Relaxed structures: P63mc InN(10-10) on Cm ScAl3N4(010) [wurtzite (11-20)]

3 cells of InN(10-10) on 1 of ScAl3N4(010), with [0001] along [001]; the film is strained by −2.3% and −4.8% in the plane and +3.4% along its normal. The learned potential PET-MAD placed the film on the substrate, for up to three pairs of terminations. DFT then relaxed up to 6 Å on each side of the interface, with the rest of the substrate held and the rest of the film rigid, and the same atoms of each slab alone.

The interface (36 Al, 48 In, 96 N and 12 Sc atoms), relaxed in r2SCAN+rVV10:
192
Lattice="5.592 0 0 0.0003 10.1111 0 0 0 57.6" pbc="T T F"
Sc 2.716 4.989 7.189
N 4.553 9.406 7.27
N 4.642 4.471 7.473
N 2.779 6.927 7.55
Al 3.014 0.13 7.639
N 2.858 1.934 7.555
Al 4.407 7.66 7.674
Al 4.484 2.709 7.766
N 1.727 4.414 8.884
Sc 0.026 10.06 8.865
Al 1.829 2.548 9.01
Al 5.574 5.096 8.962
N 0.002 7.06 9.018
Al 1.869 7.601 9.005
N 2.005 9.515 9.003
N 0.006 2.033 9.061
Sc 2.772 5.04 10.541
N 4.581 9.48 10.542
Al 2.841 0.035 10.61
N 2.82 2.008 10.614
N 4.776 4.523 10.607
N 2.784 7.117 10.629
Al 4.636 7.603 10.635
Al 4.686 2.615 10.651
N 0.002 2.079 12.195
Al 1.863 2.544 12.195
N 1.758 4.414 12.195
Al 0.037 5.108 12.195
N 0.039 7.068 12.195
Al 1.907 7.681 12.195
N 1.998 9.583 12.195
Sc 0.002 10.11 12.195
Al 2.833 0.052 13.796
N 2.835 2.012 13.796
Al 4.702 2.625 13.796
N 4.794 4.527 13.796
Sc 2.797 5.054 13.796
N 2.798 7.134 13.796
Al 4.659 7.6 13.796
N 4.554 9.47 13.796
N 0.002 2.079 15.397
Al 1.863 2.544 15.397
N 1.758 4.414 15.397
Al 0.037 5.108 15.397
N 0.039 7.068 15.397
Al 1.907 7.681 15.397
N 1.998 9.583 15.397
Sc 0.002 10.11 15.397
Al 2.833 0.052 16.997
N 2.835 2.012 16.997
Al 4.702 2.625 16.997
N 4.794 4.527 16.997
Sc 2.797 5.054 16.997
N 2.798 7.134 16.997
Al 4.659 7.6 16.997
N 4.554 9.47 16.997
N 0.002 2.079 18.598
Al 1.863 2.544 18.598
N 1.758 4.414 18.598
Al 0.037 5.108 18.598
N 0.039 7.068 18.598
Al 1.907 7.681 18.598
N 1.998 9.583 18.598
Sc 0.002 10.11 18.598
Al 2.843 0.039 20.218
N 2.837 2.003 20.17
Al 4.695 2.617 20.156
N 4.782 4.527 20.203
Sc 2.787 5.031 20.231
N 2.814 7.111 20.152
Al 4.666 7.613 20.185
N 4.587 9.49 20.266
N 0.003 2.052 21.678
Al 1.845 2.502 21.721
N 0.038 7.048 21.745
Al 1.891 7.657 21.686
Al 0.026 5.081 21.829
N 1.988 9.554 21.837
N 1.768 4.377 21.882
Sc 5.574 10.106 21.97
N 2.879 1.933 23.313
Al 4.703 2.548 23.288
N 2.823 7.058 23.252
N 4.762 4.427 23.423
Al 4.645 7.552 23.375
Sc 2.794 5.017 23.502
Al 2.826 10.094 23.485
N 4.539 9.394 23.606
N 0.16 1.739 24.526
Al 1.63 7.7 24.473
Al 1.688 2.565 24.573
N 0.122 6.835 24.705
Al 0.003 5.052 25.045
N 1.913 9.396 25.077
N 1.758 4.287 25.168
Sc 5.435 10.065 25.391
N 4.815 4.937 26.794
In 2.686 4.952 26.975
In 2.697 8.557 27.034
N 4.801 8.59 27.042
N 4.775 1.466 27.17
In 2.752 1.6 27.493
In 5.427 6.742 27.844
In 5.433 3.3 28.035
N 2.004 6.727 27.965
N 1.969 3.381 28.248
N 1.922 10.023 28.384
In 5.387 10.009 28.475
N 4.801 6.685 30.015
N 4.789 3.341 30.136
In 2.642 6.699 30.066
In 2.652 3.371 30.279
In 2.621 10.039 30.397
N 4.737 10.051 30.457
In 5.419 5.044 31.276
N 1.98 5.08 31.332
In 5.422 8.267 31.346
N 1.968 1.685 31.381
In 5.428 1.71 31.361
N 1.969 8.281 31.358
In 2.634 1.637 33.389
N 4.776 1.64 33.376
In 2.634 5.008 33.389
N 4.776 5.01 33.376
In 2.634 8.378 33.389
N 4.776 8.381 33.376
N 1.98 3.325 34.521
In 5.429 3.324 34.509
N 1.98 6.695 34.521
In 5.429 6.694 34.509
N 1.98 10.065 34.521
In 5.43 10.065 34.509
N 4.776 3.325 36.547
N 4.776 6.696 36.547
N 4.776 10.066 36.547
In 2.634 3.323 36.56
In 2.634 6.693 36.56
In 2.634 10.064 36.56
N 1.979 1.639 37.691
In 5.429 1.639 37.68
N 1.98 5.01 37.691
In 5.429 5.009 37.68
N 1.98 8.38 37.691
In 5.43 8.379 37.68
In 2.634 1.637 39.731
N 4.776 1.64 39.717
In 2.634 5.008 39.731
N 4.776 5.01 39.717
In 2.634 8.378 39.731
N 4.776 8.381 39.717
N 1.98 3.325 40.862
In 5.429 3.324 40.85
N 1.98 6.695 40.862
In 5.429 6.694 40.85
N 1.98 10.065 40.862
In 5.43 10.065 40.85
In 2.634 3.323 42.901
N 4.776 3.325 42.888
In 2.634 6.693 42.901
N 4.776 6.696 42.888
In 2.634 10.064 42.901
N 4.776 10.066 42.888
N 1.979 1.639 44.033
In 5.429 1.639 44.021
N 1.98 5.01 44.033
In 5.429 5.009 44.021
N 1.98 8.38 44.033
In 5.43 8.379 44.021
In 2.618 1.636 46.083
N 4.761 1.636 46.051
In 2.618 5.006 46.083
N 4.761 5.006 46.051
In 2.618 8.376 46.083
N 4.761 8.377 46.051
In 5.447 3.321 47.132
In 5.447 6.691 47.132
In 5.448 10.062 47.132
N 1.987 3.321 47.22
N 1.987 6.691 47.22
N 1.987 10.062 47.22
N 4.756 3.319 49.207
N 4.756 6.689 49.207
N 4.756 10.059 49.207
In 2.633 3.317 49.322
In 2.633 6.687 49.322
In 2.633 10.057 49.322
In 0.043 1.634 50.08
In 0.043 5.004 50.08
In 0.043 8.374 50.08
N 2.039 1.631 50.424
N 2.039 5.001 50.424
N 2.039 8.372 50.424

The strained slab of P63mc InN(10-10) alone (48 In and 48 N atoms), relaxed in r2SCAN+rVV10:
96
Lattice="5.592 0 0 0.0003 10.1111 0 0 0 38.4" pbc="T T F"
N 4.838 1.636 7.48
N 4.838 5.007 7.48
N 4.838 8.377 7.48
In 2.826 1.636 7.782
In 2.826 5.007 7.782
In 2.826 8.377 7.782
In 5.43 3.321 8.582
In 5.43 6.692 8.581
In 5.43 10.062 8.582
N 1.963 3.321 8.692
N 1.963 6.692 8.692
N 1.963 10.062 8.692
N 4.787 3.322 10.687
N 4.787 6.692 10.687
N 4.788 10.063 10.687
In 2.656 3.321 10.757
In 2.656 6.692 10.757
In 2.656 10.062 10.757
In 5.422 1.637 11.819
In 5.422 5.007 11.819
In 5.422 8.377 11.819
N 1.973 1.636 11.851
N 1.973 5.007 11.851
N 1.973 8.377 11.851
In 2.636 1.635 13.883
N 4.778 1.637 13.869
In 2.636 5.005 13.883
N 4.778 5.008 13.869
In 2.636 8.376 13.883
N 4.778 8.378 13.869
N 1.982 3.322 15.014
In 5.432 3.321 15.002
N 1.982 6.692 15.014
In 5.432 6.692 15.002
N 1.982 10.063 15.014
In 5.432 10.062 15.002
N 4.778 3.323 17.04
N 4.778 6.693 17.04
N 4.778 10.063 17.04
In 2.636 3.32 17.053
In 2.636 6.691 17.053
In 2.636 10.061 17.053
N 1.982 1.637 18.185
In 5.432 1.636 18.173
N 1.982 5.007 18.185
In 5.432 5.006 18.173
N 1.982 8.378 18.185
In 5.432 8.377 18.173
In 2.636 1.635 20.224
N 4.778 1.637 20.21
In 2.636 5.005 20.224
N 4.778 5.008 20.21
In 2.636 8.376 20.224
N 4.778 8.378 20.21
In 5.432 3.321 21.344
In 5.432 6.692 21.344
In 5.432 10.062 21.344
N 1.982 3.322 21.355
N 1.982 6.692 21.355
N 1.982 10.063 21.355
In 2.636 3.32 23.395
N 4.778 3.323 23.381
In 2.636 6.691 23.395
N 4.778 6.693 23.381
In 2.636 10.061 23.395
N 4.778 10.063 23.381
N 1.982 1.637 24.526
In 5.432 1.636 24.514
N 1.982 5.007 24.526
In 5.432 5.006 24.514
N 1.982 8.378 24.526
In 5.432 8.377 24.514
N 4.763 1.633 26.544
N 4.763 5.004 26.544
N 4.763 8.374 26.544
In 2.62 1.633 26.576
In 2.62 5.003 26.576
In 2.621 8.374 26.576
In 5.45 3.318 27.625
In 5.45 6.689 27.625
In 5.45 10.059 27.625
N 1.989 3.318 27.713
N 1.989 6.689 27.713
N 1.989 10.059 27.713
N 4.758 3.316 29.7
N 4.758 6.686 29.7
N 4.758 10.057 29.7
In 2.635 3.314 29.815
In 2.635 6.685 29.815
In 2.635 10.055 29.815
In 0.045 1.631 30.573
In 0.045 5.002 30.573
In 0.045 8.372 30.573
N 2.042 1.628 30.917
N 2.042 4.999 30.917
N 2.042 8.369 30.917
